Relaxed surfaces of Mg2Ru3O8 (C2/m)

Miller indices refer to the conventional cell with roughly a = 10.6 Å, b = 6.0 Å, c = 4.8 Å, beta = 110.2°. A slab's termination, or an adsorbate's site, needn't be the most stable one. Unless it was free, the lattice is the bulk crystal's, which may come from another functional.

A (010) slab (16 Mg, 64 O and 24 Ru atoms, net moment 40 μB), relaxed in r2SCAN:
104
Lattice="9.8689 0 0 -3.4282 10.0511 0 0 0 26.1666" pbc="T T F"
Ru 2.17 0.109 7.642
Ru 7.104 0.109 7.642
O 3.836 1.145 7.6
O 8.771 1.145 7.6
O -2.634 8.73 7.582
O 2.3 8.73 7.582
O 1.653 3.932 8.503
O 6.587 3.932 8.503
O -0.047 6.191 8.559
O 4.888 6.191 8.559
Ru -3.418 10.02 8.831
Ru 1.516 10.02 8.831
Mg 3.121 2.658 8.935
Mg 8.056 2.658 8.935
Mg -1.576 7.409 8.926
Mg 3.359 7.409 8.926
O -0.234 9.056 8.915
O 4.701 9.056 8.915
O 1.601 1.185 9.144
O 6.536 1.185 9.144
Ru 0.8 5.033 9.662
Ru 5.734 5.033 9.662
O -0.781 3.878 10.089
O 4.154 3.878 10.089
O 2.383 6.17 10.118
O 7.317 6.17 10.118
O 4.042 1.15 10.248
O 8.977 1.15 10.248
O -2.481 8.887 10.284
O 2.454 8.887 10.284
Ru 2.477 0.004 10.632
Ru 7.412 0.004 10.632
O 1.564 3.879 11.32
O 6.499 3.879 11.32
O 0.043 6.125 11.344
O 4.978 6.125 11.344
Ru -1.666 5.008 11.483
Ru 3.269 5.008 11.483
Mg 0.042 2.259 11.707
Mg 4.976 2.259 11.707
Mg 1.549 7.745 11.728
Mg 6.483 7.745 11.728
O -0.105 8.887 11.903
O 4.83 8.887 11.903
O 1.698 1.135 11.962
O 6.632 1.135 11.962
O -0.82 3.776 12.82
O 4.115 3.776 12.82
Ru 0.805 4.993 12.827
Ru 5.74 4.993 12.827
O 2.419 6.215 12.839
O 7.353 6.215 12.839
O 4.133 1.189 13.328
O 9.067 1.189 13.328
O -2.534 8.801 13.346
O 2.401 8.801 13.346
Ru -0.909 10.019 13.339
Ru 4.025 10.019 13.339
O -0.016 6.16 14.204
O 4.918 6.16 14.204
O 1.609 3.861 14.264
O 6.544 3.861 14.264
Mg 3.263 2.72 14.439
Mg 8.197 2.72 14.439
Mg -1.672 7.284 14.46
Mg 3.262 7.284 14.46
Ru -3.38 10.033 14.684
Ru 1.554 10.033 14.684
O 1.757 1.1 14.823
O 6.692 1.1 14.823
O -0.15 8.905 14.847
O 4.785 8.905 14.847
Ru 0.763 5.03 15.535
Ru 5.698 5.03 15.535
O -0.767 3.861 15.882
O 4.168 3.861 15.882
O 2.328 6.176 15.919
O 7.262 6.176 15.919
O 4.097 1.145 16.048
O 9.031 1.145 16.048
O -2.495 8.903 16.078
O 2.439 8.903 16.078
Ru 2.514 0.007 16.504
Ru 7.448 0.007 16.504
O -0.113 6.21 17.023
O 4.822 6.21 17.023
Mg 0.139 2.384 17.24
Mg 5.073 2.384 17.24
Mg 1.407 7.684 17.232
Mg 6.341 7.684 17.232
O 1.48 4.031 17.252
O 6.415 4.031 17.252
Ru -1.704 4.995 17.336
Ru 3.231 4.995 17.336
O 1.667 1.166 17.608
O 6.602 1.166 17.608
O -0.061 8.957 17.664
O 4.873 8.957 17.664
Ru 0.456 5.134 18.524
Ru 5.39 5.134 18.524
O -0.92 3.704 18.585
O 4.014 3.704 18.585
O 2.122 6.171 18.566
O 7.056 6.171 18.566

A (110) slab (12 Mg, 48 O and 18 Ru atoms, net moment 28 μB), relaxed in r2SCAN with the first 26 atoms held:
78
Lattice="6.0464 0 0 2.7978 9.464 0 0 0 28.328" pbc="T T F"
O 6.522 3.287 12.223
O 7.921 8.019 12.223
O 2.722 0.073 12.428
O 4.121 4.805 12.428
Ru 4.695 2.934 12.838
Mg 1.933 4.586 12.815
Ru 6.093 7.666 12.838
Mg 3.332 9.318 12.815
O 5.21 1.18 13.613
O 2.786 2.776 13.582
O 6.609 5.912 13.613
O 4.185 7.508 13.582
Ru 3.293 0.886 14.17
Ru 4.692 5.618 14.17
O 5.067 3.662 14.696
O 6.466 8.394 14.696
O 1.429 0.455 14.771
O 2.828 5.187 14.771
Mg 6.04 1.726 15.549
Ru 3.226 3.368 15.499
Mg 7.439 6.458 15.549
Ru 4.625 8.1 15.499
O 3.911 1.565 15.967
O 5.309 6.297 15.967
O 1.396 3.064 16.104
O 2.794 7.796 16.104
O 3.291 2.644 7.172
O 4.689 7.376 7.172
O 6.774 4.02 7.292
O 8.173 8.752 7.292
Ru 1.669 2.457 7.938
Mg 4.765 3.742 7.92
Ru 3.068 7.189 7.938
Mg 6.164 8.474 7.92
O 1.964 0.513 8.408
O 3.363 5.245 8.408
O 5.752 1.871 8.62
O 7.151 6.603 8.62
Ru 1.468 4.665 9.039
Ru 2.866 9.397 9.039
O 5.575 4.285 9.728
O 6.974 9.017 9.728
O 1.911 2.821 9.822
O 3.31 7.553 9.822
Mg 2.797 0.86 10.515
Ru 6.044 2.534 10.519
Mg 4.196 5.592 10.515
Ru 7.443 7.266 10.519
O 0.655 0.69 10.839
O 2.054 5.422 10.839
O 4.213 2.194 11.095
O 5.612 6.926 11.095
O 3.75 4.118 17.258
O 5.148 8.85 17.258
O 5.923 0.886 17.52
O 7.322 5.618 17.52
Mg 3.776 0.713 17.847
Ru 1.936 3.783 17.834
Mg 5.175 5.445 17.847
Ru 3.335 8.515 17.834
O 6.064 3.489 18.536
O 7.463 8.221 18.536
O 2.383 2.028 18.615
O 3.782 6.76 18.615
Ru 6.504 1.645 19.319
Ru 7.903 6.377 19.319
O 2.226 4.435 19.73
O 3.624 9.167 19.73
O 4.603 1.064 19.941
O 6.002 5.796 19.941
Mg 3.209 2.568 20.431
Ru 6.306 3.851 20.42
Mg 4.607 7.3 20.431
Ru 7.705 8.583 20.42
O 1.2 2.288 21.065
O 2.599 7.02 21.065
O 4.683 3.664 21.184
O 6.082 8.396 21.184

A (111) slab (16 Mg, 64 O and 24 Ru atoms, net moment 40 μB), relaxed in r2SCAN with the first 46 atoms held:
104
Lattice="6.0464 0 0 -2.7361 14.9582 0 0 0 27.3405" pbc="T T F"
O 4.121 5.756 11.338
O 2.753 13.235 11.338
Ru -0.053 2.781 11.407
Ru -1.421 10.26 11.407
O 0.563 7.372 11.474
O -0.805 14.851 11.474
Mg 1.933 5.854 11.772
Mg 0.565 13.333 11.772
Ru 0.013 0.048 12.085
O 4.163 2.961 12.061
Ru -1.355 7.527 12.085
O 2.794 10.44 12.061
O 0.476 4.493 12.203
O -0.892 11.972 12.203
Mg 2.761 1.596 12.546
Mg 1.393 9.075 12.546
O 4.196 0.131 12.82
O 2.828 7.61 12.82
Ru 4.695 4.643 12.896
Ru 3.326 12.122 12.896
O 0.631 1.756 12.964
O -0.737 9.236 12.964
O 2.786 5.024 13.554
O 1.418 12.503 13.554
O -0.979 6.429 13.786
O -2.347 13.908 13.786
O 2.722 2.245 14.51
O 1.354 9.724 14.51
O 5.21 3.861 14.646
Ru 3.226 6.749 14.579
O 3.842 11.34 14.646
Ru 1.858 14.228 14.579
Mg 0.534 2.342 14.944
Mg -0.834 9.821 14.944
O 1.396 6.928 15.233
O 0.028 14.408 15.233
Ru 3.293 4.015 15.257
Ru 1.925 11.494 15.257
O 5.123 0.981 15.375
O 3.755 8.46 15.375
Mg -0.006 5.564 15.718
Mg -1.374 13.043 15.718
O 1.429 4.098 15.992
O 0.061 11.577 15.992
Ru 3.296 1.132 16.068
Ru 1.928 8.611 16.068
O 1.032 4.729 7.394
O -0.336 12.208 7.394
O 0.691 1.892 8.161
O -0.677 9.371 8.161
O 3.303 3.425 8.447
Ru 1.015 6.33 8.398
O 1.935 10.904 8.447
Ru -0.353 13.809 8.398
O -0.8 6.536 8.726
O -2.168 14.015 8.726
Mg 4.651 1.993 8.781
Ru 1.47 3.546 8.828
Mg 3.283 9.472 8.781
Ru 0.102 11.025 8.828
O 3.18 0.547 8.87
O 1.812 8.026 8.87
Mg 4.141 5.003 9.474
Mg 2.773 12.482 9.474
Ru 1.348 0.707 9.653
O -0.422 3.678 9.68
O 2.067 5.358 9.693
Ru -0.02 8.186 9.653
O -1.79 11.157 9.68
O 0.699 12.838 9.693
O 5.528 1.06 10.393
O 4.16 8.539 10.393
O 1.767 2.434 10.593
O 0.399 9.913 10.593
O 3.925 5.737 16.127
O 2.557 13.216 16.127
O 1.445 1.543 16.829
O 0.077 9.022 16.829
O 3.688 2.918 16.965
O 2.32 10.397 16.965
O 3.643 0.282 17.795
Ru 1.871 3.245 17.839
O -0.162 6.095 17.814
O 2.275 7.761 17.795
Ru 0.503 10.724 17.839
O -1.53 13.574 17.814
Mg 3.806 6.446 18.003
Mg 2.438 13.925 18.003
Ru 1.743 0.457 18.607
Mg 4.617 2.019 18.642
O 0.047 3.426 18.579
Ru 0.375 7.936 18.607
Mg 3.249 9.499 18.642
O -1.321 10.905 18.579
O 2.687 4.902 18.719
O 1.319 12.381 18.719
O -0.08 0.594 18.989
O -1.448 8.073 18.989
Ru 0.878 5.103 19.122
Ru -0.49 12.582 19.122
O 2.597 2.128 19.29
O 1.229 9.607 19.29
O 0.757 6.715 20.046
O -0.611 14.195 20.046
